Relaxed structures from a DFT study of these cases:
- an O vacancy with 2 N in place of 2 O beside it near the interface of amorphous SiO2 on amorphous InGaZnO4 (model 2)
- an O vacancy near the interface of amorphous SiO2 on amorphous InGaZnO4 (model 2)

They can include metastable forms and reference structures, such as a clean host or a free molecule. Learned potentials proposed many of the starting structures, and made any amorphous part.

A periodic cell (Ga20In20N2O147Si35Zn20, charge -1, net moment 1 μB), relaxed in r2SCAN:
244
Lattice="11 0 0 0 11 0 0 0 26.7144" pbc="T T T"
O 3.421 9.147 0.096
In 0.033 9.151 0.06
Zn 9.136 1.4 0.302
In 8.702 6.331 0.314
N 7.304 2.264 0.398
O 6.817 7.305 0.693
Zn 10.703 3.808 0.755
O 9.785 10.668 0.939
O 6.623 9.884 1.108
Ga 2.617 10.627 1.116
Zn 2.643 7.612 1.208
Zn 6.127 0.906 1.292
O 9.75 7.933 1.301
O 4 6.341 1.635
O 4.328 0.215 1.734
Zn 2.449 2.62 1.762
O 1.454 9.278 1.785
O 9.792 2.483 1.994
N 9.104 5.241 2.022
O 1.164 4.152 2.063
O 1.702 0.929 2.184
In 8.411 9.366 2.29
In 7.917 3.397 2.436
Zn 10.672 0.728 2.472
Zn 10.689 6.582 2.493
In 5.748 6.75 2.569
O 3.778 3.46 2.78
O 1.517 6.923 2.892
O 6.607 1.909 3.24
In 2.869 5.291 3.154
O 7.494 7.671 3.435
Ga 4.639 10.344 3.369
O 8.989 10.895 3.537
O 6.707 5.072 3.596
Ga 1.685 8.664 3.617
In 0.01 3.59 3.733
O 3.584 8.85 3.659
Ga 8.491 5.912 3.789
O 6.404 10.201 3.85
Zn 4.837 2.449 3.999
Zn 1.98 0.861 4.315
O 0.244 1.665 4.337
O 9.123 4.077 4.437
O 4.442 6.324 4.391
O 10.043 6.753 4.441
O 3.92 0.675 4.463
Ga 7.377 0.691 4.482
O 0.95 10.058 4.612
O 1.568 4.657 5.039
Zn 6.902 8.666 5.141
Zn 10.126 0.156 5.162
Ga 5.732 5.178 5.296
O 1.819 7.817 5.514
Ga 3.737 7.757 5.452
O 4.564 3.681 5.551
O 8.652 1.378 5.666
O 5.037 9.033 6.001
Ga 2.77 3.65 6.122
In 0.275 6.334 6.097
O 6.651 6.765 6.122
O 8.315 9.605 6.107
O 6.195 1.016 6.23
O 2.421 1.815 6.316
In 9.053 3.287 6.425
O 7.031 4.261 6.408
In 4.325 0.094 6.493
Ga 1.103 9.497 6.456
O 0.001 10.988 6.945
O 3.98 6.69 7.025
O 9.556 5.338 7.162
Zn 7.877 0.42 7.302
Zn 6.166 2.725 7.278
Ga 7.731 5.822 7.323
O 2.699 9.915 7.257
Ga 0.916 1.503 7.413
O 10.907 3.036 7.436
O 10.883 8.335 7.437
Zn 5.561 7.764 7.515
Ga 9.065 8.86 7.572
O 2.833 4.127 7.89
O 8.056 2.304 8.14
O 1.082 6.115 8.181
Ga 2.983 5.961 8.358
O 8.197 7.439 8.368
O 4.447 0.622 8.585
Zn 10.987 4.541 8.66
Zn 3.359 2.507 8.848
O 8.389 10.152 8.791
O 5.418 3.072 9.018
O 1.679 1.44 9.098
O 7.187 5.276 9.079
O 5.41 8.73 9.101
Ga 0.672 7.831 9.218
In 3.536 9.735 9.169
O 2.584 7.764 9.557
Ga 8.608 2.724 9.82
O 4.168 5.764 9.817
Ga 8.715 6.201 9.817
Ga 5.654 4.66 9.925
O 0.53 9.591 10.032
Zn 9.87 10.589 10.001
O 9.958 1.524 10.2
O 9.489 4.407 10.168
O 10.335 7.093 10.24
In 7.069 8.981 10.282
In 5.272 1.329 10.434
Ga 0.7 2.005 10.52
O 3.689 2.643 10.843
O 1.039 3.818 10.862
O 7.363 2.172 11.116
Ga 3.705 7.107 11.123
O 3.514 10.615 11.074
O 7.89 7.146 11.199
O 6.124 10.628 11.364
O 8.77 9.767 11.527
Ga 2.747 3.925 11.647
O 5.889 4.756 11.771
In 1.584 10.126 11.753
Zn 10.567 4.68 11.914
O 5.295 7.857 11.917
O 0.909 1.108 12.107
O 2.983 5.698 12.231
In 9.67 7.964 12.251
O 2.708 8.289 12.289
In 7.711 0.438 12.42
Zn 6.889 3.389 12.673
In 6.695 6.429 12.783
In 4.439 9.669 12.755
O 10.765 6.302 12.864
Zn 1.473 7.022 13.111
O 0.285 9.087 13.315
O 2.628 3.411 13.429
O 6.233 1.817 13.53
O 8.059 4.725 13.55
O 10.33 3.449 13.628
O 2.419 10.519 13.834
O 8.988 0.751 13.92
In 0.975 2.108 13.889
O 8.168 7.603 13.867
In 3.514 5.069 14.235
O 5.569 10.466 14.281
O 5.312 6.2 14.469
Si 1.122 9.857 14.504
Si 9.158 4.085 14.579
Si 5.635 0.992 14.798
O 2.169 6.469 15.009
O 0.161 0.053 15.082
Si 9.52 0.01 15.216
O 4.182 1.581 15.247
Si 8.164 8.127 15.393
O 8.924 9.536 15.415
O 8.289 3.057 15.498
O 1.648 2.487 15.747
O 9.838 5.027 15.737
O 4.014 8.192 15.684
Si 5.306 7.217 15.762
O 1.432 8.88 15.757
O 6.604 8.133 15.867
Si 2.491 7.701 16.013
O 6.593 1.179 16.122
Si 3.173 2.428 16.152
O 3.877 4.001 16.215
O 8.9 7.263 16.537
O 9.185 0.827 16.572
Si 7.976 1.896 16.569
O 5.114 6.216 17.03
Si 9.388 5.83 17.061
Si 4.643 4.747 17.487
O 2.441 7.307 17.573
O 3.178 1.927 17.683
O 8.206 5.114 17.915
O 5.899 3.896 17.972
O 7.972 2.481 18.093
O 10.583 6.061 18.129
O 0.708 0.832 18.42
Si 7.393 3.901 18.594
O 3.643 4.819 18.733
Si 2.036 1.745 18.799
Si 2.484 7.831 19.094
O 9.912 9.719 19.112
O 2.803 9.409 19.169
O 1.463 3.173 19.289
Si 10.813 0.034 19.52
Si 10.816 6.451 19.682
O 1.079 7.444 19.779
O 2.897 0.972 19.951
O 3.6 7.077 19.982
O 7.369 4.071 20.22
Si 3.757 5.492 20.205
O 9.604 7.336 20.321
O 9.795 0.995 20.374
Si 9.272 8.919 20.409
Si 2.509 10.463 20.374
O 0.066 5.071 20.516
O 7.657 9.076 20.643
O 0.921 10.495 20.589
Si 1.251 3.965 20.68
O 5.192 5.325 20.879
O 2.6 4.784 21.08
Si 6.391 4.445 21.471
O 9.841 9.773 21.711
O 3.22 9.994 21.715
Si 9.422 0.372 21.842
O 0.974 2.803 21.768
O 5.805 3.099 22.122
Si 7.259 9.688 22.116
O 7.836 0.231 22.197
O 5.685 9.69 22.38
O 7.036 5.33 22.679
O 4.497 1.004 22.804
Si 4.308 10.413 22.814
O 10.134 1.301 22.948
Si 0.44 2.25 23.184
O 7.958 8.739 23.224
Si 5.092 2.37 23.37
O 9.429 5.183 23.501
O 3.888 3.278 24.009
Si 7.919 5.369 24.027
O 1.449 1.378 24.1
O 0.214 3.541 24.091
O 0.93 6.04 24.175
O 3.775 9.966 24.257
Si 10.718 5.006 24.475
O 6.178 2.107 24.553
Si 8.662 8.374 24.616
O 3.211 7.441 24.733
O 8.067 6.793 24.873
O 10.216 8.516 24.893
O 7.372 4.357 25.189
Si 2.042 6.455 25.297
Si 3.928 8.776 25.34
O 5.521 8.56 25.502
Si 3.572 3.646 25.568
Si 1.318 1.454 25.737
O 2.772 5.032 25.717
Si 6.514 3.071 25.842
O 7.953 9.162 25.829
O 10.22 5.071 26.019
O 10.953 2.095 26.299
O 2.61 2.455 26.253
O 5.026 3.647 26.311
O 1.55 10.95 26.28
O 1.313 7.2 26.526
Si 6.621 8.753 26.659

A periodic cell (Ga20In20N2O147Si35Zn20, charge +4, net moment 2 μB), relaxed in r2SCAN:
244
Lattice="11 0 0 0 11 0 0 0 26.7144" pbc="T T T"
In 9.102 6.752 0.001
Si 6.351 8.174 0.037
O 3.285 9.195 0.028
In 10.917 9.37 0.171
Zn 8.879 1.58 0.286
N 7.052 2.528 0.413
O 7.099 6.813 0.624
Zn 10.755 3.749 0.73
O 9.464 10.812 0.925
Zn 2.548 7.638 1.138
Ga 2.539 10.645 1.05
Zn 5.682 1.478 1.306
O 6.07 8.976 1.435
O 9.659 8.144 1.473
Zn 2.459 2.621 1.641
O 3.991 6.458 1.616
O 4.271 0.297 1.651
O 1.444 9.303 1.85
O 9.519 2.699 1.968
O 1.176 4.129 2.033
O 1.619 0.966 2.12
In 8.112 9.612 2.248
In 7.609 3.54 2.317
N 9.701 5.392 2.278
Zn 10.463 0.881 2.482
In 5.737 6.997 2.56
O 3.763 3.456 2.723
Zn 10.695 7.261 2.8
O 1.548 6.96 2.983
In 2.943 5.342 3.062
Ga 4.699 10.377 3.236
O 6.433 2.096 3.259
O 9.598 4.859 3.428
O 6.974 5.217 3.481
O 7.454 7.957 3.496
O 8.955 0.023 3.564
Ga 1.895 8.686 3.685
O 3.774 8.838 3.65
O 6.465 10.447 3.716
In 0.34 3.548 3.837
Zn 4.652 2.445 4.075
Zn 1.968 0.762 4.187
O 0.25 1.633 4.295
O 4.555 6.312 4.338
O 3.914 0.627 4.424
Ga 8.255 6.538 4.389
Ga 7.375 0.979 4.478
O 9.986 7.139 4.608
O 1.044 10.034 4.616
O 1.628 4.716 5.066
Ga 5.803 5.143 5.234
Zn 6.948 9.08 5.157
Zn 9.968 0.28 5.266
O 8.747 1.928 5.308
O 4.568 3.735 5.545
Ga 3.929 7.746 5.497
O 2.014 7.828 5.572
O 6.955 6.668 5.722
O 5.189 9.089 6.044
O 6.303 1.043 6.2
Ga 2.817 3.725 6.201
In 0.333 6.462 6.151
O 8.408 9.924 6.161
O 2.502 1.89 6.302
O 7.064 4.247 6.385
In 4.348 0.164 6.492
Ga 1.139 9.568 6.455
O 9.521 5.374 6.698
In 9.148 3.297 6.75
O 0.034 0.08 6.889
O 4.356 6.681 7.015
Zn 6.228 2.745 7.296
Ga 7.787 5.862 7.265
O 2.731 10.008 7.259
Ga 1.022 1.509 7.421
O 10.88 8.391 7.364
Zn 7.757 0.367 7.513
O 0.093 3.12 7.478
Zn 5.837 7.935 7.607
Ga 9.055 8.907 7.598
O 2.869 4.231 7.975
O 7.813 7.605 7.975
O 1.215 6.167 8.072
O 8.102 2.204 8.223
Ga 3.173 6.202 8.35
O 4.574 0.646 8.565
Zn 0.906 4.345 8.762
Zn 3.495 2.526 8.875
O 8.368 10.078 8.896
O 5.477 3.116 8.993
O 7.359 5.245 8.995
O 1.796 1.472 9.083
Ga 0.676 7.807 9.188
O 5.378 8.761 9.219
In 3.555 9.783 9.193
O 2.605 7.784 9.436
O 4.349 5.875 9.786
O 10.145 7.075 9.835
Ga 5.773 4.683 9.902
Ga 8.634 2.546 9.988
Ga 8.778 5.899 10.034
O 10.061 1.408 10.107
O 0.484 9.494 10.096
Zn 9.803 10.489 10.182
In 5.297 1.296 10.525
Ga 0.764 1.928 10.528
O 9.342 4.193 10.532
In 6.995 8.863 10.484
O 1.105 3.803 10.716
O 3.772 2.672 10.844
O 3.495 10.659 11.07
O 7.335 1.981 11.173
O 7.947 7.029 11.239
Ga 3.884 7.063 11.196
O 6.052 10.563 11.426
O 8.689 9.682 11.649
Ga 2.78 3.902 11.668
O 6.06 4.718 11.704
In 1.599 10.088 11.764
O 5.44 7.854 11.982
O 0.949 1.092 12.126
Zn 10.569 4.519 12.059
O 3.115 5.651 12.228
O 2.811 8.258 12.203
In 9.671 7.935 12.335
O 10.92 6.317 12.518
In 7.516 0.271 12.684
Zn 6.982 3.329 12.682
In 4.422 9.657 12.814
In 6.775 6.328 12.885
Zn 1.567 7.008 13.103
O 0.363 9.007 13.295
O 2.535 3.405 13.409
O 6.166 1.881 13.593
O 8.118 4.654 13.585
O 10.386 3.424 13.716
O 2.472 10.438 13.812
O 9.003 0.715 13.923
O 8.277 7.474 13.919
In 0.984 2.03 13.971
O 5.723 10.496 14.205
In 3.487 4.988 14.313
O 5.299 6.132 14.435
Si 1.16 9.807 14.508
Si 9.186 4.042 14.67
Si 5.642 0.997 14.859
O 0.192 0.029 15.016
O 2.161 6.455 14.987
Si 9.544 10.961 15.219
O 4.152 1.434 15.311
Si 8.19 8.07 15.43
O 8.986 9.464 15.358
O 8.343 2.988 15.552
O 4.022 8.155 15.604
Si 5.311 7.175 15.723
O 1.694 2.452 15.792
O 9.831 5.046 15.775
O 6.597 8.116 15.753
O 1.44 8.854 15.763
Si 2.509 7.679 16.019
O 6.621 1.136 16.149
Si 3.207 2.356 16.23
O 3.953 3.913 16.182
O 9.216 0.744 16.586
Si 8.012 1.825 16.622
O 8.821 7.228 16.633
O 5.134 6.174 16.981
Si 9.381 5.807 17.139
Si 4.674 4.707 17.474
O 2.493 7.337 17.576
O 3.229 1.92 17.769
O 5.918 3.868 17.998
O 8.255 5.021 17.994
O 7.979 2.391 18.132
O 10.595 6.101 18.156
O 0.78 0.769 18.365
Si 7.408 3.812 18.638
O 3.572 4.807 18.625
Si 2.05 1.711 18.852
Si 2.526 7.843 19.113
O 9.855 9.741 19.078
O 1.413 3.122 19.313
O 2.88 9.408 19.252
Si 10.826 0.016 19.447
Si 10.836 6.492 19.709
O 1.114 7.463 19.781
O 3.632 7.044 19.961
O 2.854 0.954 20.055
Si 3.727 5.451 20.11
O 9.878 1.082 20.257
O 7.367 3.893 20.267
O 9.643 7.387 20.373
Si 9.254 8.957 20.399
Si 2.464 10.431 20.445
O 0.058 5.1 20.533
O 0.868 10.415 20.544
O 7.637 9.045 20.645
Si 1.226 3.978 20.665
O 5.189 5.207 20.672
O 2.598 4.765 21.033
Si 6.289 4.327 21.397
Si 9.351 0.509 21.682
O 9.741 9.898 21.687
O 0.947 2.884 21.826
O 7.734 0.447 21.869
O 3.037 9.981 21.876
Si 7.185 9.907 21.952
O 5.605 3.05 22.107
O 5.602 9.884 22.092
O 6.838 5.292 22.588
Si 4.265 10.401 22.809
O 9.974 1.418 22.87
O 4.264 0.995 23
Si 0.305 2.292 23.152
O 7.813 9.274 23.336
Si 4.878 2.405 23.378
O 9.168 5.114 23.585
Si 7.638 5.452 23.946
O 3.672 3.36 23.989
O 1.241 1.359 24.108
O 0.086 3.537 24.162
O 0.564 6.125 24.236
O 4.14 9.76 24.284
Si 10.477 4.961 24.48
O 5.959 2.234 24.602
O 7.739 6.953 24.596
O 2.806 7.52 24.684
Si 8.211 8.537 24.658
O 7.072 4.548 25.18
Si 1.717 6.509 25.307
O 9.709 8.399 25.324
Si 3.822 8.607 25.335
Si 3.313 3.73 25.517
Si 1.119 1.471 25.714
O 2.451 5.08 25.726
Si 6.239 3.293 25.8
O 5.153 7.775 25.766
O 7.37 9.138 25.929
O 10.032 5.021 26.093
O 2.402 2.483 26.237
O 4.733 3.755 26.337
O 1.333 10.957 26.294
O 10.767 2.088 26.357
O 1.036 7.245 26.603

A periodic cell (Ga20In20N2O147Si35Zn20, charge +2), relaxed in r2SCAN:
244
Lattice="11 0 0 0 11 0 0 0 26.7144" pbc="T T T"
O 3.277 9.201 0.048
Si 6.31 8.166 0.067
In 10.907 9.296 0.238
Zn 8.896 1.575 0.33
In 9.097 6.653 0.259
N 7.115 2.572 0.437
O 7.064 6.798 0.609
Zn 10.779 3.74 0.747
O 9.465 10.77 0.904
Ga 2.553 10.668 1.052
Zn 2.535 7.643 1.192
Zn 5.75 1.558 1.404
O 5.999 8.944 1.461
O 4.298 0.342 1.64
O 3.933 6.425 1.636
O 9.71 8.11 1.598
Zn 2.441 2.641 1.72
O 1.448 9.329 1.847
O 9.625 2.659 1.977
O 1.613 0.969 2.122
O 1.168 4.175 2.054
In 7.767 3.715 2.334
In 8.133 9.581 2.272
Zn 10.519 0.881 2.475
N 9.195 5.49 2.624
In 5.673 6.962 2.579
O 3.75 3.454 2.789
Zn 10.653 6.853 2.864
O 1.528 6.976 3.005
In 2.901 5.336 3.132
Ga 4.695 10.386 3.22
O 6.557 2.166 3.269
O 6.629 5.172 3.435
O 8.977 0.052 3.531
O 7.414 7.946 3.463
Ga 1.802 8.71 3.675
O 3.696 8.897 3.673
O 6.47 10.455 3.698
In 0.143 3.613 3.78
O 9.292 4.534 3.94
Zn 4.759 2.478 4.088
Zn 1.984 0.83 4.217
Ga 8.303 6.432 4.153
O 0.269 1.69 4.328
O 3.93 0.665 4.403
Ga 7.413 0.961 4.449
O 4.462 6.361 4.396
O 1.006 10.078 4.632
O 9.984 7.138 4.725
O 1.591 4.703 5.063
Zn 6.956 8.978 5.119
Zn 10.077 0.191 5.198
Ga 5.8 5.158 5.172
Ga 3.876 7.795 5.504
O 8.736 1.663 5.595
O 4.577 3.749 5.585
O 7.04 6.645 5.636
O 1.96 7.861 5.604
O 5.197 9.094 6.024
O 8.417 9.863 6.076
O 6.259 1.082 6.165
Ga 2.794 3.718 6.16
In 0.295 6.437 6.176
O 2.525 1.873 6.329
O 7.108 4.241 6.332
In 4.363 0.17 6.463
Ga 1.145 9.532 6.465
In 9.157 3.332 6.706
O 0.042 0.034 6.923
O 9.581 5.367 7.045
O 4.322 6.745 7.045
Ga 7.79 5.881 7.201
O 2.753 9.992 7.243
Zn 7.913 0.477 7.321
Zn 6.22 2.775 7.255
Ga 1.02 1.484 7.402
O 10.867 8.385 7.427
O 0.089 3.082 7.472
Ga 9.037 8.92 7.535
Zn 5.834 7.947 7.58
O 2.84 4.23 7.948
O 7.811 7.618 7.993
O 1.217 6.192 8.112
O 8.096 2.276 8.223
Ga 3.159 6.19 8.344
O 4.544 0.665 8.556
Zn 0.872 4.345 8.713
Zn 3.472 2.523 8.829
O 8.38 10.139 8.807
O 5.471 3.126 8.973
O 7.304 5.285 8.956
O 1.783 1.449 9.081
Ga 0.668 7.819 9.194
O 5.363 8.771 9.197
In 3.553 9.807 9.174
O 2.615 7.79 9.498
O 4.306 5.847 9.791
Ga 5.761 4.7 9.876
Ga 8.752 5.938 9.942
Ga 8.632 2.594 9.956
O 10.197 7.076 9.997
O 10.044 1.443 10.131
O 0.478 9.514 10.088
Zn 9.807 10.523 10.086
In 7.018 8.914 10.385
In 5.33 1.342 10.452
Ga 0.759 1.941 10.508
O 9.309 4.247 10.517
O 1.088 3.816 10.7
O 3.755 2.666 10.814
Ga 3.82 7.103 11.145
O 3.481 10.649 11.065
O 7.346 2.015 11.163
O 7.905 7.059 11.164
O 6.055 10.594 11.371
Ga 2.776 3.915 11.623
O 8.698 9.7 11.574
O 6.042 4.725 11.691
In 1.586 10.098 11.752
O 5.394 7.868 11.942
Zn 10.554 4.545 12.018
O 0.948 1.104 12.109
O 3.08 5.667 12.2
In 9.685 7.923 12.212
O 2.777 8.268 12.239
In 7.538 0.289 12.608
O 10.878 6.296 12.642
Zn 6.986 3.353 12.665
In 6.756 6.367 12.813
In 4.423 9.668 12.764
Zn 1.546 7.004 13.098
O 0.332 9.034 13.275
O 2.556 3.404 13.377
O 6.189 1.888 13.576
O 8.111 4.672 13.593
O 10.375 3.403 13.681
O 8.261 7.514 13.842
O 2.456 10.466 13.809
O 8.979 0.667 13.919
In 0.999 2.037 13.941
O 5.71 10.495 14.169
In 3.503 4.999 14.254
O 5.308 6.139 14.402
Si 1.149 9.811 14.483
Si 9.19 4.028 14.643
Si 5.648 0.991 14.819
O 0.187 0.027 15.02
O 2.177 6.438 14.985
Si 9.543 10.93 15.209
O 4.162 1.444 15.281
Si 8.193 8.049 15.371
O 9.021 9.424 15.388
O 8.343 2.969 15.527
O 4.03 8.161 15.583
Si 5.32 7.181 15.684
O 6.603 8.126 15.715
O 1.441 8.841 15.73
O 1.702 2.459 15.768
O 9.866 4.985 15.779
Si 2.519 7.678 15.99
O 6.614 1.116 16.125
O 3.966 3.921 16.148
Si 3.218 2.366 16.195
O 9.208 0.72 16.572
Si 8.009 1.802 16.587
O 8.783 7.152 16.56
O 5.152 6.181 16.95
Si 9.395 5.776 17.114
Si 4.693 4.711 17.433
O 2.513 7.342 17.551
O 3.245 1.928 17.737
O 5.941 3.875 17.952
O 8.302 4.983 18.012
O 7.972 2.358 18.103
O 10.6 6.138 18.124
O 0.819 0.747 18.355
Si 7.419 3.78 18.618
O 3.599 4.801 18.594
Si 2.084 1.7 18.832
Si 2.567 7.837 19.087
O 9.882 9.732 19.099
O 2.938 9.398 19.23
O 1.441 3.099 19.317
Si 10.875 10.997 19.45
Si 10.867 6.496 19.681
O 1.155 7.456 19.758
O 3.675 7.033 19.928
O 2.909 0.946 20.024
Si 3.762 5.439 20.081
O 7.356 3.82 20.244
O 9.948 1.081 20.254
O 9.691 7.383 20.378
Si 9.298 8.951 20.436
Si 2.534 10.423 20.428
O 0.086 5.094 20.485
O 0.937 10.392 20.527
O 5.221 5.183 20.644
Si 1.253 3.976 20.659
O 7.692 9.014 20.747
O 2.625 4.771 21.004
Si 6.286 4.261 21.383
Si 9.409 0.513 21.68
O 9.819 9.908 21.69
O 7.792 0.455 21.839
O 0.971 2.918 21.845
O 3.134 9.979 21.845
Si 7.268 9.917 22.045
O 5.549 3.002 22.068
O 5.685 9.882 22.195
O 6.864 5.178 22.575
O 10.018 1.416 22.864
Si 4.312 10.393 22.85
O 4.288 0.981 23.06
Si 0.309 2.336 23.174
Si 4.894 2.407 23.408
O 7.961 9.407 23.438
O 9.151 5.321 23.658
O 3.693 3.358 24.021
Si 7.583 5.514 23.952
O 1.276 1.44 24.123
O 10.954 3.575 24.129
O 0.597 6.109 24.265
O 4.125 9.738 24.302
O 7.464 7.051 24.427
Si 10.444 5.019 24.529
O 6.016 2.281 24.591
O 2.792 7.52 24.693
Si 8.156 8.5 24.722
O 7.078 4.593 25.198
Si 1.735 6.496 25.346
O 9.607 8.213 25.435
Si 3.805 8.594 25.368
Si 3.342 3.719 25.561
Si 1.138 1.472 25.738
O 2.483 5.074 25.749
Si 6.289 3.31 25.831
O 5.113 7.744 25.799
O 7.303 9.152 25.956
O 10.038 5.017 26.143
O 10.778 2.095 26.334
O 2.422 2.482 26.27
O 1.341 10.952 26.287
O 4.768 3.742 26.359
O 1.051 7.235 26.631

A periodic cell (Ga20In20N2O147Si35Zn20), relaxed in r2SCAN:
244
Lattice="11 0 0 0 11 0 0 0 26.7144" pbc="T T T"
In 0.037 9.136 0.058
O 3.423 9.138 0.103
Zn 9.137 1.386 0.3
In 8.706 6.319 0.302
N 7.307 2.253 0.406
Zn 10.711 3.788 0.742
O 6.821 7.292 0.705
O 9.785 10.654 0.944
O 6.621 9.867 1.118
Ga 2.618 10.616 1.115
Zn 2.648 7.602 1.204
Zn 6.125 0.89 1.283
O 9.752 7.918 1.307
O 4.004 6.334 1.643
O 4.329 0.208 1.74
Zn 2.451 2.612 1.747
O 1.454 9.268 1.791
O 9.798 2.474 2.003
N 9.096 5.234 2.02
O 1.161 4.147 2.066
O 1.706 0.919 2.19
In 8.416 9.354 2.28
In 7.919 3.385 2.426
Zn 10.678 0.712 2.465
Zn 10.693 6.562 2.481
In 5.757 6.734 2.566
O 3.758 3.446 2.8
O 1.516 6.911 2.895
O 6.609 1.908 3.248
In 2.866 5.283 3.152
O 7.494 7.66 3.439
Ga 4.638 10.336 3.371
O 8.988 10.877 3.537
O 6.71 5.061 3.596
Ga 1.683 8.653 3.614
In 0.004 3.568 3.72
O 3.583 8.842 3.668
Ga 8.494 5.901 3.784
O 6.401 10.194 3.855
Zn 4.838 2.438 4.003
Zn 1.983 0.852 4.309
O 0.247 1.654 4.345
O 9.131 4.068 4.439
O 4.444 6.315 4.387
O 10.049 6.737 4.438
O 3.92 0.665 4.469
Ga 7.38 0.681 4.478
O 0.951 10.045 4.613
O 1.557 4.648 5.044
Zn 6.901 8.659 5.138
Zn 10.127 0.144 5.158
Ga 5.731 5.169 5.293
Ga 3.737 7.748 5.447
O 1.815 7.802 5.517
O 4.559 3.677 5.553
O 8.652 1.365 5.664
O 5.038 9.022 6.002
Ga 2.765 3.645 6.122
In 0.272 6.323 6.095
O 6.651 6.752 6.115
O 8.314 9.595 6.107
O 6.194 1.006 6.232
O 2.423 1.81 6.319
In 9.055 3.274 6.422
O 7.034 4.248 6.398
In 4.328 0.082 6.494
Ga 1.103 9.487 6.454
O 0.002 10.977 6.941
O 3.981 6.678 7.017
O 9.56 5.326 7.148
Zn 7.879 0.406 7.3
Zn 6.17 2.716 7.272
Ga 7.735 5.809 7.311
O 2.7 9.905 7.255
Ga 0.914 1.492 7.408
O 10.906 3.025 7.434
O 10.879 8.325 7.43
Zn 5.563 7.748 7.508
Ga 9.061 8.848 7.572
O 2.826 4.124 7.889
O 8.056 2.291 8.135
O 1.076 6.103 8.166
Ga 2.979 5.96 8.351
O 8.197 7.421 8.355
O 4.448 0.608 8.583
Zn 10.994 4.525 8.665
Zn 3.352 2.5 8.842
O 8.38 10.135 8.791
O 5.412 3.065 9.005
O 1.679 1.428 9.092
O 7.187 5.26 9.063
O 5.409 8.715 9.091
Ga 0.664 7.82 9.21
In 3.539 9.721 9.165
O 2.575 7.752 9.54
Ga 8.605 2.706 9.818
O 4.171 5.763 9.805
Ga 8.71 6.186 9.808
Ga 5.653 4.652 9.913
O 0.511 9.578 10.028
Zn 9.848 10.578 10.013
O 9.959 1.511 10.189
O 9.486 4.392 10.158
O 10.328 7.078 10.225
In 7.052 8.964 10.291
In 5.277 1.33 10.423
Ga 0.699 1.989 10.515
O 3.691 2.632 10.834
O 1.038 3.807 10.843
O 7.353 2.153 11.105
Ga 3.706 7.088 11.121
O 3.5 10.591 11.065
O 7.881 7.13 11.185
O 6.106 10.624 11.34
O 8.744 9.749 11.526
Ga 2.742 3.906 11.645
In 1.572 10.109 11.742
O 5.897 4.745 11.751
Zn 10.564 4.659 11.911
O 5.296 7.856 11.904
O 0.914 1.097 12.101
O 2.99 5.676 12.225
In 9.661 7.948 12.246
O 2.701 8.265 12.271
In 7.669 0.413 12.438
Zn 6.896 3.381 12.665
O 10.764 6.289 12.842
In 6.691 6.415 12.778
In 4.41 9.652 12.762
Zn 1.472 7.001 13.109
O 0.28 9.074 13.29
O 2.615 3.393 13.42
O 6.214 1.819 13.515
O 8.064 4.717 13.528
O 10.328 3.441 13.614
O 2.422 10.485 13.816
O 8.988 0.739 13.892
In 0.962 2.092 13.89
O 8.165 7.587 13.85
In 3.499 5.044 14.244
O 5.586 10.466 14.241
O 5.298 6.179 14.446
Si 1.116 9.837 14.488
Si 9.156 4.079 14.57
Si 5.627 0.987 14.787
O 2.158 6.451 14.999
O 0.158 0.043 15.051
Si 9.514 -0.001 15.194
O 4.17 1.554 15.24
Si 8.157 8.114 15.378
O 8.919 9.523 15.384
O 8.284 3.046 15.477
O 4.004 8.177 15.648
O 1.644 2.472 15.739
O 9.832 5.021 15.725
Si 5.295 7.201 15.741
O 1.417 8.859 15.737
O 6.593 8.12 15.833
Si 2.484 7.687 16.002
O 6.592 1.169 16.102
Si 3.167 2.407 16.153
O 3.874 3.981 16.204
O 9.184 0.818 16.546
O 8.887 7.252 16.523
Si 7.975 1.888 16.555
O 5.102 6.202 17.006
Si 9.384 5.822 17.055
Si 4.641 4.733 17.479
O 2.447 7.303 17.561
O 3.173 1.913 17.682
O 8.207 5.1 17.909
O 5.902 3.886 17.956
O 7.972 2.47 18.078
O 10.581 6.06 18.116
O 0.708 0.819 18.42
Si 7.393 3.888 18.588
O 3.644 4.807 18.724
Si 2.035 1.731 18.804
Si 2.488 7.822 19.088
O 9.908 9.711 19.113
O 2.807 9.399 19.166
O 1.463 3.159 19.292
Si 10.814 0.021 19.523
Si 10.816 6.443 19.673
O 1.082 7.433 19.767
O 2.898 0.961 19.954
O 3.606 7.065 19.969
O 7.364 4.053 20.214
Si 3.758 5.481 20.198
O 9.605 7.326 20.316
O 9.8 0.986 20.379
Si 9.271 8.908 20.409
Si 2.511 10.45 20.374
O 0.063 5.062 20.506
O 7.657 9.062 20.649
O 0.923 10.48 20.59
Si 1.249 3.959 20.678
O 5.191 5.31 20.876
O 2.598 4.778 21.074
Si 6.388 4.43 21.468
O 9.841 9.76 21.713
O 3.224 9.981 21.716
Si 9.425 0.359 21.844
O 0.972 2.807 21.778
O 5.803 3.085 22.126
Si 7.261 9.678 22.12
O 7.838 0.22 22.203
O 5.688 9.678 22.393
O 7.033 5.311 22.683
O 4.495 0.991 22.819
Si 4.308 10.399 22.817
O 10.139 1.285 22.954
Si 0.439 2.241 23.186
O 7.96 8.731 23.234
Si 5.093 2.357 23.375
O 9.426 5.176 23.509
O 3.891 3.265 24.022
Si 7.915 5.357 24.029
O 1.452 1.372 24.106
O 0.199 3.52 24.109
O 0.931 6.022 24.185
O 3.773 9.95 24.262
Si 10.715 4.992 24.478
O 6.181 2.099 24.561
Si 8.662 8.363 24.621
O 3.211 7.423 24.749
O 8.065 6.781 24.883
O 10.215 8.496 24.908
O 7.374 4.352 25.206
Si 2.041 6.437 25.306
Si 3.928 8.764 25.343
O 5.519 8.544 25.513
Si 3.574 3.633 25.577
Si 1.318 1.44 25.739
O 2.769 5.016 25.737
Si 6.514 3.063 25.846
O 7.957 9.145 25.844
O 10.22 5.061 26.027
O 10.954 2.077 26.314
O 2.609 2.441 26.269
O 5.027 3.631 26.328
O 1.545 10.935 26.286
O 1.31 7.184 26.537
Si 6.621 8.737 26.664
